Relaxed structures from a DFT study of these cases:
- RuO4 adsorbed on a full inhibitor layer of trichloro(propyl)silane (bound by Si(nPr)Cl3 → SiC3H7Cl2* + Cl*; 2.0 per nm²) on bare Cu(111)
- the reaction RuO4 → RuO3* + O* at a full inhibitor layer of trichloro(propyl)silane (bound by Si(nPr)Cl3 → SiC3H7Cl2* + Cl*; 2.0 per nm²) on bare Cu(111)
- the reaction RuO4 → RuO4* (between the inhibitors) at a full inhibitor layer of trichloro(propyl)silane (bound by Si(nPr)Cl3 → SiC3H7Cl2* + Cl*; 2.0 per nm²) on bare Cu(111)
- the reaction [C3H6Cl2Si]H* + RuO4 → [C3H6Cl2Si]ORuO2(OH)* at a full inhibitor layer of trichloro(propyl)silane (bound by Si(nPr)Cl3 → SiC3H7Cl2* + Cl*; 2.0 per nm²) on bare Cu(111)
- RuO4 adsorbed on a full inhibitor layer of trichloro(propyl)silane (bound by Si(nPr)Cl3 → SiC3H7Cl2* + Cl*; 2.0 per nm²), less one molecule per cell, on bare Cu(111)
- the reaction RuO4 → RuO3* + O* at a full inhibitor layer of trichloro(propyl)silane (bound by Si(nPr)Cl3 → SiC3H7Cl2* + Cl*; 2.0 per nm²), less one molecule per cell, on bare Cu(111)

They can include metastable forms and reference structures, such as a clean host or a free molecule. Learned potentials proposed many of the starting structures, and made any amorphous part.

A slab (C9Cl9Cu108H21O4RuSi3), relaxed in r2SCAN+rVV10 with the first 54 atoms held:
155
Lattice="13.0813 0 0 -6.5407 11.3288 0 0 0 25" pbc="T T F"
Cu 2.907 0 6
Cu 7.267 0 6
Cu 11.628 0 6
Cu 0.727 1.259 6
Cu 5.087 1.259 6
Cu 9.448 1.259 6
Cu -1.454 2.518 6
Cu 2.907 2.518 6
Cu 7.267 2.518 6
Cu 0.727 3.776 6
Cu 5.087 3.776 6
Cu 9.448 3.776 6
Cu -1.454 5.035 6
Cu 2.907 5.035 6
Cu 7.267 5.035 6
Cu -3.634 6.294 6
Cu 0.727 6.294 6
Cu 5.087 6.294 6
Cu -1.454 7.553 6
Cu 2.907 7.553 6
Cu 7.267 7.553 6
Cu -3.634 8.811 6
Cu 0.727 8.811 6
Cu 5.087 8.811 6
Cu -5.814 10.07 6
Cu -1.453 10.07 6
Cu 2.907 10.07 6
Cu 1.454 0 8.056
Cu 5.814 0 8.056
Cu 10.174 0 8.056
Cu -0.727 1.259 8.056
Cu 3.634 1.259 8.056
Cu 7.994 1.259 8.056
Cu 1.454 2.518 8.056
Cu 5.814 2.518 8.056
Cu 10.174 2.518 8.056
Cu -0.727 3.776 8.056
Cu 3.634 3.776 8.056
Cu 7.994 3.776 8.056
Cu -2.907 5.035 8.056
Cu 1.454 5.035 8.056
Cu 5.814 5.035 8.056
Cu -0.727 6.294 8.056
Cu 3.634 6.294 8.056
Cu 7.994 6.294 8.056
Cu -2.907 7.553 8.056
Cu 1.454 7.553 8.056
Cu 5.814 7.553 8.056
Cu -5.087 8.811 8.056
Cu -0.727 8.811 8.056
Cu 3.634 8.811 8.056
Cu -2.907 10.07 8.056
Cu 1.454 10.07 8.056
Cu 5.814 10.07 8.056
Cu 8.718 0 10.094
Cu 2.175 1.248 10.072
Cu 10.895 1.249 10.095
Cu 6.528 1.262 10.101
Cu -0.019 2.51 10.091
Cu 4.365 2.505 10.123
Cu 8.709 2.487 10.113
Cu -2.168 3.758 10.11
Cu 2.17 3.776 10.107
Cu 6.53 3.756 10.121
Cu -0.009 5.039 10.099
Cu 4.356 5.024 10.092
Cu 8.714 5.024 10.071
Cu -2.174 6.282 10.116
Cu 2.17 6.263 10.116
Cu 6.526 6.296 10.105
Cu -0.008 7.531 10.122
Cu 4.374 7.536 10.115
Cu 8.717 7.555 10.097
Cu -2.185 8.8 10.095
Cu 2.173 8.8 10.071
Cu 6.526 8.813 10.099
Cu -4.368 10.041 10.112
Cu -0.016 10.067 10.102
Cu 4.366 10.057 10.118
Cu -2.165 11.311 10.116
Cu 6.53 11.307 10.115
Cu 2.896 0.007 12.075
Cu 7.261 0 12.138
Cu 0.745 1.256 12.084
Cu 2.87 2.491 12.105
Cu 5.088 3.736 12.148
Cu 0.696 3.766 12.144
Cu 9.429 3.781 12.07
Cu 7.287 5.049 12.094
Cu 9.419 6.268 12.087
Cu -1.444 7.515 12.144
Cu 2.89 7.558 12.075
Cu 0.749 8.816 12.098
Cu 2.878 10.039 12.09
Cu 5.089 11.293 12.14
Cu 5.062 1.238 12.198
Cu 9.43 1.228 12.159
Cu -1.443 2.505 12.166
Cu 7.271 2.517 12.194
Cu -1.473 5.012 12.184
Cu 2.884 5.003 12.157
Cu 0.734 6.293 12.201
Cu 5.103 6.291 12.158
Cu 7.263 7.567 12.157
Cu -3.647 8.787 12.164
Cu 5.063 8.796 12.2
Cu -5.808 10.066 12.182
Cu -1.436 10.059 12.165
Cl 10.914 1.203 14.026
Cl 4.38 5.014 13.991
Cl -2.163 8.737 14.021
Si 6.94 0.819 14.244
Si 0.06 4.48 14.235
Si 6.904 8.52 14.233
Cl 7.537 2.843 14.68
Cl -1.983 4.953 14.735
Cl 0.987 6.351 14.724
H 1.765 9.379 14.708
Cl -5.552 10.544 14.693
Cl 4.882 0.953 14.798
H 2.011 2.077 14.784
H 8.167 5.711 14.794
Cl 4.831 8.652 14.759
H 0.224 9.331 15.544
H 2.657 3.504 15.575
H 6.598 5.765 15.579
C 1.246 9.716 15.619
H 8.812 0.289 15.67
H -0.269 2.566 15.67
C 1.893 2.727 15.665
C 0.5 3.347 15.657
C 7.635 6.101 15.674
C 7.706 7.624 15.666
H -4.332 7.958 15.683
C 1.242 11.241 15.654
H 7.297 0.282 16.566
H 0.353 3.959 16.557
H 7.22 8.033 16.561
H 1.994 8.042 16.797
C 1.934 9.131 16.849
C 2.127 1.927 16.94
O 4.987 4.015 16.945
C 8.244 5.531 16.949
H 2.95 9.518 16.949
H 1.396 1.122 17.039
H 3.125 1.488 16.958
H 8.203 4.441 16.959
H 9.288 5.835 17.054
O 2.602 5.352 17.386
O 5.003 6.741 17.432
H 2.03 2.574 17.815
Ru 4.245 5.27 17.813
H 7.701 5.896 17.824
H 1.386 9.394 17.757
O 4.385 4.972 19.472

A slab (C9Cl9Cu108H21O4RuSi3), relaxed in r2SCAN+rVV10 with the first 54 atoms held:
155
Lattice="13.0813 0 0 -6.5407 11.3288 0 0 0 25" pbc="T T F"
Cu 2.907 0 6
Cu 7.267 0 6
Cu 11.628 0 6
Cu 0.727 1.259 6
Cu 5.087 1.259 6
Cu 9.448 1.259 6
Cu -1.454 2.518 6
Cu 2.907 2.518 6
Cu 7.267 2.518 6
Cu 0.727 3.776 6
Cu 5.087 3.776 6
Cu 9.448 3.776 6
Cu -1.454 5.035 6
Cu 2.907 5.035 6
Cu 7.267 5.035 6
Cu -3.634 6.294 6
Cu 0.727 6.294 6
Cu 5.087 6.294 6
Cu -1.454 7.553 6
Cu 2.907 7.553 6
Cu 7.267 7.553 6
Cu -3.634 8.811 6
Cu 0.727 8.811 6
Cu 5.087 8.811 6
Cu -5.814 10.07 6
Cu -1.453 10.07 6
Cu 2.907 10.07 6
Cu 1.454 0 8.056
Cu 5.814 0 8.056
Cu 10.174 0 8.056
Cu -0.727 1.259 8.056
Cu 3.634 1.259 8.056
Cu 7.994 1.259 8.056
Cu 1.454 2.518 8.056
Cu 5.814 2.518 8.056
Cu 10.174 2.518 8.056
Cu -0.727 3.776 8.056
Cu 3.634 3.776 8.056
Cu 7.994 3.776 8.056
Cu -2.907 5.035 8.056
Cu 1.454 5.035 8.056
Cu 5.814 5.035 8.056
Cu -0.727 6.294 8.056
Cu 3.634 6.294 8.056
Cu 7.994 6.294 8.056
Cu -2.907 7.553 8.056
Cu 1.454 7.553 8.056
Cu 5.814 7.553 8.056
Cu -5.087 8.811 8.056
Cu -0.727 8.811 8.056
Cu 3.634 8.811 8.056
Cu -2.907 10.07 8.056
Cu 1.454 10.07 8.056
Cu 5.814 10.07 8.056
Cu 2.174 1.244 10.071
Cu 10.893 1.245 10.09
Cu 6.527 1.257 10.098
Cu -0.021 2.505 10.088
Cu 4.363 2.5 10.12
Cu 8.707 2.484 10.109
Cu 2.168 3.772 10.105
Cu 6.528 3.751 10.118
Cu 10.911 3.754 10.106
Cu -0.01 5.035 10.096
Cu 4.354 5.019 10.088
Cu 8.711 5.019 10.07
Cu -2.175 6.278 10.111
Cu 2.169 6.259 10.113
Cu 6.524 6.293 10.102
Cu -0.01 7.526 10.119
Cu 4.371 7.532 10.111
Cu 8.715 7.551 10.094
Cu -2.187 8.795 10.092
Cu 2.17 8.795 10.07
Cu 6.523 8.808 10.093
Cu -4.369 10.037 10.107
Cu -0.018 10.062 10.099
Cu 4.363 10.053 10.112
Cu -2.167 11.306 10.112
Cu 2.174 11.324 10.09
Cu 6.528 11.302 10.11
Cu 2.894 0.002 12.074
Cu 0.743 1.249 12.081
Cu 2.868 2.486 12.104
Cu 5.085 3.732 12.144
Cu 0.694 3.759 12.139
Cu 9.426 3.777 12.07
Cu 7.283 5.045 12.093
Cu 9.417 6.264 12.084
Cu -1.447 7.511 12.138
Cu 2.886 7.554 12.075
Cu 0.746 8.812 12.099
Cu 2.875 10.036 12.087
Cu 0.718 11.322 12.133
Cu 5.086 11.29 12.132
Cu 5.06 1.233 12.193
Cu 9.428 1.224 12.151
Cu -1.445 2.502 12.158
Cu 7.268 2.512 12.187
Cu -1.475 5.007 12.177
Cu 2.88 5 12.154
Cu 0.731 6.288 12.196
Cu 5.1 6.289 12.153
Cu 7.259 7.563 12.153
Cu -3.65 8.782 12.159
Cu 5.06 8.792 12.193
Cu -1.44 10.055 12.162
Cu 7.271 10.057 12.172
Cl 10.915 1.207 14.016
Cl 4.379 5.014 13.987
Cl -2.174 8.728 14.016
Si 6.943 0.816 14.24
Si 0.046 4.465 14.23
Si 6.893 8.546 14.223
Cl 7.555 2.837 14.674
Cl -2 4.934 14.724
Cl 0.981 6.328 14.728
Cl 4.816 8.676 14.746
H 1.518 9.286 14.746
Cl -5.553 10.566 14.684
Cl 4.892 0.944 14.811
H 2.067 2.127 14.783
H 8.109 5.715 14.791
H 8.851 0.177 15.578
H -0.248 2.515 15.636
C 0.49 3.325 15.646
H 2.639 3.571 15.599
H 6.544 5.806 15.579
C 1.251 11.229 15.638
C 1.907 2.761 15.669
C 7.588 6.121 15.67
C 7.688 7.642 15.656
H -4.344 7.957 15.667
H 0.048 9.431 15.689
C 1.105 9.711 15.674
H 7.399 0.351 16.558
H 0.306 3.919 16.55
H 7.213 8.064 16.55
C 2.156 1.957 16.939
C 8.189 5.544 16.945
H 1.737 8.023 16.899
C 1.821 9.111 16.88
H 2.883 9.365 16.871
H 1.469 1.11 17.009
H 3.177 1.577 16.976
O 4.939 4.08 16.979
H 8.116 4.456 16.965
H 9.243 5.819 17.04
O 2.549 5.394 17.445
O 4.932 6.813 17.411
H 2 2.585 17.819
Ru 4.2 5.342 17.84
H 7.664 5.933 17.821
H 1.396 9.497 17.809
O 4.381 5.079 19.5

A slab (C9Cl9Cu108H21O4RuSi3), relaxed in r2SCAN+rVV10 with the first 54 atoms held:
155
Lattice="13.0813 0 0 -6.5407 11.3288 0 0 0 25" pbc="T T F"
Cu 2.907 0 6
Cu 7.267 0 6
Cu 11.628 0 6
Cu 0.727 1.259 6
Cu 5.087 1.259 6
Cu 9.448 1.259 6
Cu -1.454 2.518 6
Cu 2.907 2.518 6
Cu 7.267 2.518 6
Cu 0.727 3.776 6
Cu 5.087 3.776 6
Cu 9.448 3.776 6
Cu -1.454 5.035 6
Cu 2.907 5.035 6
Cu 7.267 5.035 6
Cu -3.634 6.294 6
Cu 0.727 6.294 6
Cu 5.087 6.294 6
Cu -1.454 7.553 6
Cu 2.907 7.553 6
Cu 7.267 7.553 6
Cu -3.634 8.811 6
Cu 0.727 8.811 6
Cu 5.087 8.811 6
Cu -5.814 10.07 6
Cu -1.453 10.07 6
Cu 2.907 10.07 6
Cu 1.454 0 8.056
Cu 5.814 0 8.056
Cu 10.174 0 8.056
Cu -0.727 1.259 8.056
Cu 3.634 1.259 8.056
Cu 7.994 1.259 8.056
Cu 1.454 2.518 8.056
Cu 5.814 2.518 8.056
Cu 10.174 2.518 8.056
Cu -0.727 3.776 8.056
Cu 3.634 3.776 8.056
Cu 7.994 3.776 8.056
Cu -2.907 5.035 8.056
Cu 1.454 5.035 8.056
Cu 5.814 5.035 8.056
Cu -0.727 6.294 8.056
Cu 3.634 6.294 8.056
Cu 7.994 6.294 8.056
Cu -2.907 7.553 8.056
Cu 1.454 7.553 8.056
Cu 5.814 7.553 8.056
Cu -5.087 8.811 8.056
Cu -0.727 8.811 8.056
Cu 3.634 8.811 8.056
Cu -2.907 10.07 8.056
Cu 1.454 10.07 8.056
Cu 5.814 10.07 8.056
Cu 4.337 4.986 10.033
Cu 2.176 1.251 10.075
Cu 6.532 1.27 10.087
Cu 10.899 1.261 10.097
Cu -0.021 2.513 10.13
Cu 8.709 2.491 10.116
Cu 2.159 3.76 10.106
Cu 6.541 3.768 10.136
Cu 10.901 3.751 10.078
Cu 0.009 5.013 10.109
Cu 8.713 5.031 10.121
Cu -2.185 6.275 10.133
Cu 2.184 6.308 10.133
Cu 6.561 6.294 10.073
Cu -0.026 7.535 10.106
Cu 4.342 7.561 10.063
Cu -2.188 8.792 10.094
Cu 2.174 8.791 10.105
Cu -4.367 10.041 10.094
Cu -0.012 10.062 10.097
Cu 4.364 10.068 10.095
Cu -6.534 11.324 10.12
Cu -2.159 11.31 10.103
Cu 2.176 11.321 10.093
Cu 4.363 2.506 10.162
Cu 8.704 7.536 10.171
Cu 6.524 8.792 10.16
Cu 5.036 6.266 11.9
Cu -3.619 11.324 12.045
Cu 0.741 1.249 12.129
Cu 9.429 1.218 12.149
Cu 2.957 2.515 12.143
Cu 9.438 3.754 12.075
Cu -1.442 4.96 12.129
Cu 2.876 5.044 12.107
Cu 0.711 6.298 12.141
Cu -3.659 8.798 12.14
Cu 0.728 8.801 12.108
Cu 2.85 10.058 12.095
Cu 0.704 11.322 12.131
Cu 5.106 11.29 12.102
Cu 5.1 1.242 12.197
Cu 7.281 2.487 12.195
Cu 11.597 2.523 12.209
Cu 0.717 3.8 12.2
Cu 5.076 3.751 12.217
Cu 7.308 5.035 12.178
Cu 9.445 6.261 12.194
Cu -1.439 7.518 12.165
Cu 5.064 8.817 12.158
Cu -5.798 10.073 12.162
Cu -1.429 10.068 12.155
Cu 2.858 7.532 12.28
Cu 7.24 7.555 12.27
O 5.777 5.192 13.417
O 4.033 8.222 13.696
Cl 10.88 0.959 14.008
Cl 1.59 2.493 13.998
Cl -2.259 8.878 13.991
Si 6.854 0.801 14.247
O 6.506 7.555 14.33
Si -1.586 4.734 14.396
Ru 4.693 6.548 14.366
Cl 9.576 5.778 14.597
Cl 7.617 2.746 14.749
H 0.697 9.125 14.669
Cl -5.537 10.393 14.65
Cl 4.847 1.012 14.908
Cl -0.129 6.091 15.101
H 2.231 11.084 15.28
Si 6.863 8.597 15.517
C 1.162 11.056 15.528
O 3.779 5.872 15.569
H -0.397 2.035 15.696
H 10.351 3.001 15.667
C 0.687 9.613 15.657
C -1.851 3.616 15.883
H -0.354 9.594 15.99
H -3.976 7.947 16.174
H 2.567 8.69 16.186
C -0.718 2.762 16.442
H 7.59 0.256 16.484
H -2.171 4.34 16.647
H 7.603 5.949 16.634
C 1.57 8.817 16.61
Cl 5.211 9.16 16.593
H 0.15 3.392 16.661
C 8.153 8.039 16.706
H 1.16 7.825 16.804
C 7.791 6.715 17.393
H -4.796 8.834 17.448
H 11.066 1.372 17.483
H 1.674 9.333 17.568
C -1.161 2.02 17.699
H -3.24 6.15 17.79
H 6.856 6.832 17.949
H -0.358 1.391 18.088
C 8.896 6.246 18.33
H -1.459 2.717 18.487
H 8.659 5.279 18.776
H 9.053 6.963 19.139

A slab (C9Cl9Cu108H21O4RuSi3), relaxed in r2SCAN+rVV10 with the first 54 atoms held:
155
Lattice="13.0813 0 0 -6.5407 11.3288 0 0 0 25" pbc="T T F"
Cu 2.907 0 6
Cu 7.267 0 6
Cu 11.628 0 6
Cu 0.727 1.259 6
Cu 5.087 1.259 6
Cu 9.448 1.259 6
Cu -1.454 2.518 6
Cu 2.907 2.518 6
Cu 7.267 2.518 6
Cu 0.727 3.776 6
Cu 5.087 3.776 6
Cu 9.448 3.776 6
Cu -1.454 5.035 6
Cu 2.907 5.035 6
Cu 7.267 5.035 6
Cu -3.634 6.294 6
Cu 0.727 6.294 6
Cu 5.087 6.294 6
Cu -1.454 7.553 6
Cu 2.907 7.553 6
Cu 7.267 7.553 6
Cu -3.634 8.811 6
Cu 0.727 8.811 6
Cu 5.087 8.811 6
Cu -5.814 10.07 6
Cu -1.453 10.07 6
Cu 2.907 10.07 6
Cu 1.454 0 8.056
Cu 5.814 0 8.056
Cu 10.174 0 8.056
Cu -0.727 1.259 8.056
Cu 3.634 1.259 8.056
Cu 7.994 1.259 8.056
Cu 1.454 2.518 8.056
Cu 5.814 2.518 8.056
Cu 10.174 2.518 8.056
Cu -0.727 3.776 8.056
Cu 3.634 3.776 8.056
Cu 7.994 3.776 8.056
Cu -2.907 5.035 8.056
Cu 1.454 5.035 8.056
Cu 5.814 5.035 8.056
Cu -0.727 6.294 8.056
Cu 3.634 6.294 8.056
Cu 7.994 6.294 8.056
Cu -2.907 7.553 8.056
Cu 1.454 7.553 8.056
Cu 5.814 7.553 8.056
Cu -5.087 8.811 8.056
Cu -0.727 8.811 8.056
Cu 3.634 8.811 8.056
Cu -2.907 10.07 8.056
Cu 1.454 10.07 8.056
Cu 5.814 10.07 8.056
Cu 2.156 6.259 10.031
Cu 2.154 8.834 10.044
Cu 2.181 1.231 10.099
Cu 10.9 1.245 10.089
Cu 6.528 1.259 10.07
Cu -0.013 2.504 10.114
Cu 4.361 2.51 10.142
Cu 8.721 2.5 10.106
Cu 10.905 3.749 10.086
Cu 2.173 3.758 10.097
Cu 6.541 3.757 10.102
Cu -0.019 5.004 10.12
Cu 4.352 5.024 10.108
Cu 8.71 5.031 10.11
Cu -2.18 6.294 10.091
Cu 6.512 6.274 10.101
Cu -4.352 7.54 10.117
Cu 4.378 7.542 10.103
Cu 0.008 7.554 10.125
Cu -2.178 8.796 10.113
Cu 6.515 8.803 10.115
Cu -4.368 10.057 10.099
Cu 4.35 10.055 10.143
Cu -2.179 11.318 10.114
Cu 2.184 11.321 10.127
Cu 6.535 11.322 10.126
Cu -0.011 10.069 10.153
Cu 2.815 7.516 11.916
Cu 0.723 1.212 12.129
Cu 2.952 2.526 12.117
Cu 7.294 2.501 12.141
Cu 11.62 2.523 12.149
Cu 9.451 3.773 12.104
Cu 2.854 5.058 12.128
Cu 0.699 6.244 12.116
Cu -1.428 7.531 12.149
Cu 7.258 7.54 12.074
Cu -3.662 8.759 12.135
Cu 7.245 10.038 12.148
Cu -3.631 11.322 12.129
Cu 7.243 0.06 12.17
Cu 9.446 1.234 12.154
Cu 5.117 1.265 12.183
Cu 5.06 3.745 12.18
Cu 0.703 3.782 12.181
Cu -1.488 5.003 12.151
Cu 7.31 5.042 12.151
Cu -3.62 6.268 12.169
Cu 0.716 8.82 12.209
Cu 5.098 8.799 12.24
Cu -1.401 10.063 12.176
Cu 2.878 10.072 12.184
Cu 5.085 11.292 12.153
Cu 4.976 6.355 12.277
O 5.823 5.031 13.29
O 2.293 8.744 13.529
Cl 10.951 1.253 14.014
Cl 1.641 2.286 13.967
Cl -2.908 9.982 13.952
Si 6.913 1.204 14.243
Si -2.165 5.558 14.265
Ru 3.282 7.255 14.264
O 4.924 8.468 14.296
Cl 7.923 3.033 14.72
Cl 8.999 6.473 14.674
Cl -0.85 7.17 14.745
Cl 4.97 1.679 14.918
H -0.042 9.623 14.93
Cl 7.064 10.396 14.949
H -0.207 3.512 15.056
O 2.788 6.016 15.238
H 2.048 11.021 15.167
C 7.611 0.03 15.526
H 5.908 6.037 15.525
H 10.394 3.598 15.611
Si 5.637 9.051 15.628
C -2.005 4.441 15.756
C 0.177 10.168 15.854
C -0.583 3.941 15.986
H 0.078 4.78 16.221
H -0.787 10.522 16.231
H 7.793 0.642 16.419
H 7.519 7.765 16.447
H 1.704 8.746 16.442
H -2.378 5.014 16.614
C 5.864 6.369 16.569
C 6.454 7.78 16.698
Cl 4.295 10.131 16.747
H -1.12 2.017 16.829
H 4.805 6.383 16.845
C 0.818 9.226 16.864
C -0.506 2.885 17.082
H 0.521 2.541 17.217
H 7.655 5.312 17.177
H 0.123 8.442 17.168
H 6.176 4.361 17.32
C 6.596 5.36 17.445
H 6.392 8.13 17.735
H 1.131 9.768 17.76
H -0.86 3.281 18.037
H 6.528 5.631 18.502

A slab (C9Cl9Cu108H21O4RuSi3, net moment 1 μB), relaxed in r2SCAN+rVV10 with the first 54 atoms held:
155
Lattice="13.0813 0 0 -6.5407 11.3288 0 0 0 25" pbc="T T F"
Cu 2.907 0 6
Cu 7.267 0 6
Cu 11.628 0 6
Cu 0.727 1.259 6
Cu 5.087 1.259 6
Cu 9.448 1.259 6
Cu -1.454 2.518 6
Cu 2.907 2.518 6
Cu 7.267 2.518 6
Cu 0.727 3.776 6
Cu 5.087 3.776 6
Cu 9.448 3.776 6
Cu -1.454 5.035 6
Cu 2.907 5.035 6
Cu 7.267 5.035 6
Cu -3.634 6.294 6
Cu 0.727 6.294 6
Cu 5.087 6.294 6
Cu -1.454 7.553 6
Cu 2.907 7.553 6
Cu 7.267 7.553 6
Cu -3.634 8.811 6
Cu 0.727 8.811 6
Cu 5.087 8.811 6
Cu -5.814 10.07 6
Cu -1.453 10.07 6
Cu 2.907 10.07 6
Cu 1.454 0 8.056
Cu 5.814 0 8.056
Cu 10.174 0 8.056
Cu -0.727 1.259 8.056
Cu 3.634 1.259 8.056
Cu 7.994 1.259 8.056
Cu 1.454 2.518 8.056
Cu 5.814 2.518 8.056
Cu 10.174 2.518 8.056
Cu -0.727 3.776 8.056
Cu 3.634 3.776 8.056
Cu 7.994 3.776 8.056
Cu -2.907 5.035 8.056
Cu 1.454 5.035 8.056
Cu 5.814 5.035 8.056
Cu -0.727 6.294 8.056
Cu 3.634 6.294 8.056
Cu 7.994 6.294 8.056
Cu -2.907 7.553 8.056
Cu 1.454 7.553 8.056
Cu 5.814 7.553 8.056
Cu -5.087 8.811 8.056
Cu -0.727 8.811 8.056
Cu 3.634 8.811 8.056
Cu -2.907 10.07 8.056
Cu 1.454 10.07 8.056
Cu 5.814 10.07 8.056
Cu 2.162 6.265 10.043
Cu 2.175 1.229 10.098
Cu 6.525 1.248 10.082
Cu 10.895 1.246 10.085
Cu -0.018 2.505 10.114
Cu 4.353 2.51 10.148
Cu 8.718 2.497 10.1
Cu 2.161 3.746 10.087
Cu 6.536 3.755 10.105
Cu 10.91 3.755 10.095
Cu -0.009 5.012 10.126
Cu 4.353 5.02 10.092
Cu 8.712 5.03 10.112
Cu -2.18 6.295 10.086
Cu 6.532 6.272 10.083
Cu -4.348 7.542 10.12
Cu 4.376 7.54 10.088
Cu 0.002 7.56 10.136
Cu -2.179 8.794 10.118
Cu 2.159 8.813 10.066
Cu 6.507 8.798 10.111
Cu -4.374 10.053 10.093
Cu 4.335 10.054 10.138
Cu -2.182 11.315 10.11
Cu 2.167 11.322 10.119
Cu 6.529 11.321 10.117
Cu -0.006 10.069 10.162
Cu 2.895 7.461 11.97
Cu 0.706 1.198 12.125
Cu 9.442 1.243 12.139
Cu 2.925 2.509 12.131
Cu 7.291 2.495 12.129
Cu 9.456 3.773 12.096
Cu 2.873 5.013 12.074
Cu 0.741 6.264 12.132
Cu 7.257 7.547 12.076
Cu -3.664 8.763 12.147
Cu 7.232 10.025 12.129
Cu 2.868 10.06 12.138
Cu -3.654 11.323 12.117
Cu 5.085 11.285 12.133
Cu 7.224 0.071 12.235
Cu 5.098 1.264 12.177
Cu 11.611 2.523 12.151
Cu 5.054 3.741 12.193
Cu 0.692 3.793 12.187
Cu -1.474 5.026 12.154
Cu 7.318 5.034 12.159
Cu -3.616 6.272 12.173
Cu 5.046 6.333 12.158
Cu -1.428 7.525 12.167
Cu 0.722 8.789 12.216
Cu 5.065 8.786 12.24
Cu -1.424 10.064 12.169
O 5.805 5.064 13.279
O 1.788 9.557 13.751
Cl 10.91 1.158 14.003
Cl 1.502 2.352 13.966
Cl -2.954 10.067 13.954
Si 6.855 1.319 14.294
Si -2.105 5.699 14.253
Ru 2.831 8.125 14.294
O 4.756 8.585 14.333
Cl 7.981 3.111 14.673
Cl 8.981 6.427 14.685
Cl 4.896 1.926 14.841
Cl -0.974 7.404 14.807
O 2.258 6.757 15.082
Cl 7.038 10.302 15.095
H 0.309 4.386 15.228
H -0.282 9.868 15.208
H 10.913 3.517 15.323
H 5.448 6.026 15.422
H 1.863 11.241 15.53
C -1.814 4.497 15.66
Si 5.524 9.039 15.703
C 7.398 0.278 15.751
C -0.35 4.415 16.102
C -0.08 10.457 16.105
H -0.324 2.272 16.432
H 7.253 7.493 16.38
H -1.044 10.857 16.431
H -2.46 4.798 16.493
C 5.443 6.304 16.481
H 7.483 0.986 16.585
H -0.081 5.328 16.638
C 6.206 7.623 16.672
H 4.394 6.432 16.766
H 1.409 9.057 16.833
Cl 4.235 10.145 16.862
C -0.093 3.193 16.974
H 7.111 5.033 17.016
H 5.542 4.234 17.118
C 0.501 9.553 17.185
H 0.952 3.146 17.286
C 6.064 5.176 17.295
H -0.212 8.779 17.474
H 6.22 7.917 17.727
H -0.716 3.217 17.872
H 0.762 10.126 18.078
H 6.027 5.392 18.366
